Mg4PBr5 (P-62m)

Mg4PBr5 was built from Mg4PCl5 (P-62m; itself a randomly generated crystal) by replacing Cl by Br.

How was it computed?
We optimised the atoms and lattice with plane-wave PBE in VASP, keeping the symmetry. We then ran the hybrid PBE0@PBE (GPAW) on the result. For comparison we relaxed it with the machine-learned potential PET-OMAD-S and r2SCAN (VASP).

Computing times, on virtual CPUs of a shared server
Method | k-points | One run
PBE (VASP) | 4×4×5 | not given
r2SCAN (VASP) | 4×4×5 | not given
PBE0@PBE (GPAW) | 2×2×3 | 1.7 min on 2 CPUs
PET-OMAD-S | n/a | 1.1 s on 1 CPU
One run is the wall time to compute the 10-atom cell from scratch, at fixed geometry with those k-points, plus any analysis of its bands, orbitals and charges, which differs between methods.

The PBE0@PBE k-mesh misses a band edge, which was reached by a step of 0.16 eV along the PBE bands. The formation energy's elemental references include the Br2 molecule and orthorhombic P.

Where are the atoms?
The crystal is hexagonal (P-62m). Its primitive cell in extended XYZ format, in Å:
10
Lattice="7.8439 0 0 -3.922 6.793 0 0 0 5.4631" pbc="T T T"
Mg 0 0 0
Mg 1.233 2.135 2.732
Mg 5.379 0 2.732
Mg -2.689 4.658 2.732
P 0 0 2.732
Br 1.319 2.285 0
Br 0 4.529 2.732
Br 5.206 0 0
Br -2.603 4.508 0
Br 3.922 2.264 2.732

What is known of its stability?
At 0 K, PBE finds no imaginary vibration at the zone centre, though PET-OMAD-S finds a vibration that is very soft or unstable.

What does the calculation predict?
Property | Method and value
Band gap (eV) | PBE gives 1.88, PBE0@PBE gives 3.50, r2SCAN gives 2.60
Formation energy (eV/atom) | PBE gives −1.249, PET-OMAD-S gives −1.264
Volume per atom (Å³) | PBE gives 29.11, PET-OMAD-S gives 27.93, r2SCAN gives 28.16
Mean static permittivity | PBE gives 12.2
Bulk modulus (GPa) | PBE gives 28, PET-OMAD-S gives 30
Harmonic-mean electron mass (m_e) | PBE gives 0.265

In PBE the gap is indirect; the valence edge is mainly Br p and P p; the conduction edge is mainly Mg s and Br s.